Relaxed surfaces of ScHf5N4 (C2/m)

Miller indices refer to the conventional cell with roughly a = 13.7 Å, b = 3.2 Å, c = 6.5 Å, beta = 104.2°. A slab's termination, or an adsorbate's site, needn't be the most stable one. Unless it was free, the lattice is the bulk crystal's, which may come from another functional.

A (11-2) slab with OH added as an adsorbate (HHf20N16OSc4), relaxed in RPBE with the first 20 atoms held:
42
Lattice="7.0823 0 0 3.0794 8.7337 0 0 0 22.0727" pbc="T T F"
N 2.331 6.521 6.218
N 5.208 8.061 6.185
N 4.943 0.81 6.26
N 7.803 2.272 6.302
Hf 4.439 6.005 6.332
Sc 7.071 0.009 6.425
Hf 2.778 1.397 6.428
Hf 5.73 2.86 6.423
Hf 7.358 7.39 6.364
Hf 8.611 4.415 6.479
N 0.019 -0.001 8.642
Hf 5 0.731 8.594
N 2.851 1.474 8.591
N 5.733 2.891 8.608
N 8.561 4.375 8.621
Hf 2.319 6.574 8.64
Hf 5.225 8.02 8.587
Sc 7.827 2.153 8.696
Hf 3.582 3.604 8.706
Hf 6.397 5.085 8.667
Hf 2.96 1.443 10.926
N 0.778 2.15 10.949
Hf 5.749 2.937 10.876
Sc 8.602 4.373 10.875
N 9.309 6.532 10.943
Hf 10.092 8.686 10.918
N 3.605 3.63 10.978
N 6.489 5.045 10.975
Hf 4.335 5.794 10.974
Hf 7.182 7.226 10.965
Hf 7.804 2.12 13.051
Hf 6.573 5.147 13.125
Sc 9.346 6.52 13.147
Hf 3.643 3.63 13.209
Hf 5.036 7.861 13.16
N 6.971 0.017 13.326
Hf 4.852 0.566 13.346
N 1.55 4.258 13.262
N 4.394 5.711 13.31
N 7.206 7.227 13.375
O 4.27 2.173 14.76
H 5.065 2.552 15.185

A (100) slab with OH added as an adsorbate (HHf20N16OSc4), relaxed in RPBE with the first 26 atoms held:
42
Lattice="6.5293 0 0 0 6.5672 0 0 0 26.2231" pbc="T T F"
N 0 3.17 6.198
N 3.265 3.17 6.198
Hf 1.632 1.623 6.373
Hf 4.897 1.623 6.373
Hf 1.632 4.727 6.393
Hf 4.897 4.727 6.393
N 1.632 1.534 8.481
N 4.897 1.534 8.481
N 1.632 4.8 8.536
N 4.897 4.8 8.536
Hf 0 6.445 8.532
Hf 3.265 6.445 8.532
Sc 0 3.182 8.551
Sc 3.265 3.182 8.551
Hf 1.632 1.595 10.693
Hf 4.897 1.595 10.693
N 0 3.15 10.774
N 3.265 3.15 10.774
Hf 1.632 4.717 10.761
Hf 4.897 4.717 10.761
N 1.632 1.495 12.949
N 4.897 1.495 12.949
Hf 0 3.049 13.03
Hf 3.265 3.049 13.03
Hf 0 6.494 12.962
Hf 3.265 6.494 12.962
Sc 1.613 1.466 15.179
Sc 4.917 1.466 15.184
N 0 3.103 15.246
N 3.266 3.115 15.235
Hf 1.622 4.77 15.215
Hf 4.911 4.769 15.23
N 0 6.424 15.197
N 3.267 6.414 15.187
Hf 3.266 3.016 17.328
Hf 3.266 6.501 17.309
Hf 0.004 3.102 17.423
Hf 0.005 6.419 17.41
N 1.62 1.482 17.526
N 4.915 1.483 17.529
O 0.018 4.775 18.906
H 0.879 4.773 19.37
